Relaxed structures: Mo2CrPtN

One point defect at a time was put into Mo2CrPtN: N vacancy; Cr-on-Mo antisite; Pt vacancy. The perfect cell has 30 atoms. Its lattice was held, and the atoms relaxed.

A neutral N vacancy in Mo2CrPtN (P4/mmm), 30-atom cell, spin-polarized, relaxed in r2SCAN (doubtful):
{"group": "C2/m", "cell": {"a": 11.36, "b": 8.141, "c": 8.908, "beta": 107.03}, "sites": [["Cr", "4i", 0.0814, 0.5, 0.3316], ["Cr", "4i", 0.0824, 0, 0.3362], ["Cr", "4i", 0.2478, 0.5, 0.9998], ["Mo", "2a", 0, 0, 0], ["Mo", "2b", 0, 0.5, 0], ["Mo", "4h", 0, 0.2329, 0.5], ["Mo", "4i", 0.1487, 0, 0.6487], ["Mo", "4i", 0.1669, 0.5, 0.666], ["Mo", "8j", 0.169, 0.2502, 0.1697], ["N", "2d", 0, 0.5, 0.5], ["N", "4i", 0.1665, 0, 0.165], ["N", "4i", 0.1753, 0.5, 0.1758], ["Pt", "4f", 0.25, 0.25, 0.5], ["Pt", "8j", 0.0818, 0.2493, 0.8334]]}

A neutral N vacancy in Mo2CrPtN (P4/mmm), 30-atom cell, spin-polarized, relaxed in PBEsol:
{"group": "C2/m", "cell": {"a": 11.162, "b": 8.086, "c": 8.692, "beta": 105.86}, "sites": [["Cr", "4i", 0.0785, 0, 0.3405], ["Cr", "4i", 0.0806, 0.5, 0.3304], ["Cr", "4i", 0.2499, 0.5, 0.9976], ["Mo", "2a", 0, 0, 0], ["Mo", "2b", 0, 0.5, 0], ["Mo", "4h", 0, 0.2323, 0.5], ["Mo", "4i", 0.1527, 0, 0.6529], ["Mo", "4i", 0.1658, 0.5, 0.6664], ["Mo", "8j", 0.168, 0.2504, 0.169], ["N", "2d", 0, 0.5, 0.5], ["N", "4i", 0.1648, 0, 0.1701], ["N", "4i", 0.173, 0.5, 0.1708], ["Pt", "4f", 0.25, 0.25, 0.5], ["Pt", "8j", 0.0828, 0.2507, 0.8334]]}

A neutral Cr-on-Mo antisite in Mo2CrPtN (P4/mmm), 30-atom cell, spin-polarized, relaxed in r2SCAN (doubtful):
{"group": "C2/m", "cell": {"a": 11.36, "b": 8.141, "c": 8.908, "beta": 107.03}, "sites": [["Cr", "2d", 0, 0.5, 0.5], ["Cr", "4e", 0.25, 0.25, 0], ["Cr", "8j", 0.0837, 0.2415, 0.3332], ["Mo", "2c", 0, 0, 0.5], ["Mo", "4g", 0, 0.2494, 0], ["Mo", "4i", 0.1666, 0.5, 0.1675], ["Mo", "4i", 0.1692, 0, 0.1701], ["Mo", "8j", 0.1659, 0.2491, 0.6659], ["N", "4h", 0, 0.259, 0.5], ["N", "8j", 0.1671, 0.2504, 0.1664], ["Pt", "4i", 0.0822, 0.5, 0.8315], ["Pt", "4i", 0.084, 0, 0.8347], ["Pt", "4i", 0.2474, 0.5, 0.4979]]}

A neutral Cr-on-Mo antisite in Mo2CrPtN (P4/mmm), 30-atom cell, spin-polarized, relaxed in PBEsol:
{"group": "C2/m", "cell": {"a": 11.162, "b": 8.086, "c": 8.692, "beta": 105.86}, "sites": [["Cr", "2d", 0, 0.5, 0.5], ["Cr", "4e", 0.25, 0.25, 0], ["Cr", "8j", 0.0828, 0.2508, 0.3334], ["Mo", "2c", 0, 0, 0.5], ["Mo", "4g", 0, 0.2497, 0], ["Mo", "4i", 0.1658, 0.5, 0.1642], ["Mo", "4i", 0.1675, 0, 0.1712], ["Mo", "8j", 0.1658, 0.2515, 0.6655], ["N", "4h", 0, 0.2601, 0.5], ["N", "8j", 0.1669, 0.25, 0.1671], ["Pt", "4i", 0.082, 0.5, 0.8297], ["Pt", "4i", 0.0836, 0, 0.8336], ["Pt", "4i", 0.2477, 0.5, 0.4975]]}

A neutral Pt vacancy in Mo2CrPtN (P4/mmm), 30-atom cell, spin-polarized, relaxed in r2SCAN (doubtful):
{"group": "C2/m", "cell": {"a": 11.36, "b": 8.141, "c": 8.908, "beta": 107.03}, "sites": [["Cr", "4g", 0, 0.2463, 0], ["Cr", "8j", 0.1883, 0.2297, 0.6871], ["Mo", "4e", 0.25, 0.25, 0], ["Mo", "4i", 0.0614, 0, 0.8228], ["Mo", "4i", 0.0902, 0.5, 0.8412], ["Mo", "4i", 0.2313, 0, 0.4631], ["Mo", "8j", 0.0603, 0.315, 0.39], ["N", "4f", 0.25, 0.25, 0.5], ["N", "8j", 0.0757, 0.2493, 0.8203], ["Pt", "2c", 0, 0, 0.5], ["Pt", "4i", 0.1562, 0.5, 0.1641], ["Pt", "4i", 0.1675, 0, 0.1536]]}

A neutral Pt vacancy in Mo2CrPtN (P4/mmm), 30-atom cell, spin-polarized, relaxed in PBEsol:
{"group": "C2/m", "cell": {"a": 11.162, "b": 8.086, "c": 8.692, "beta": 105.86}, "sites": [["Cr", "4g", 0, 0.2493, 0], ["Cr", "8j", 0.178, 0.2357, 0.6767], ["Mo", "4e", 0.25, 0.25, 0], ["Mo", "4i", 0.0887, 0, 0.8329], ["Mo", "4i", 0.0944, 0.5, 0.8398], ["Mo", "4i", 0.2422, 0, 0.4794], ["Mo", "8j", 0.0661, 0.2991, 0.3751], ["N", "4f", 0.25, 0.25, 0.5], ["N", "8j", 0.0782, 0.2504, 0.8256], ["Pt", "2c", 0, 0, 0.5], ["Pt", "4i", 0.1596, 0, 0.1629], ["Pt", "4i", 0.1606, 0.5, 0.1706]]}
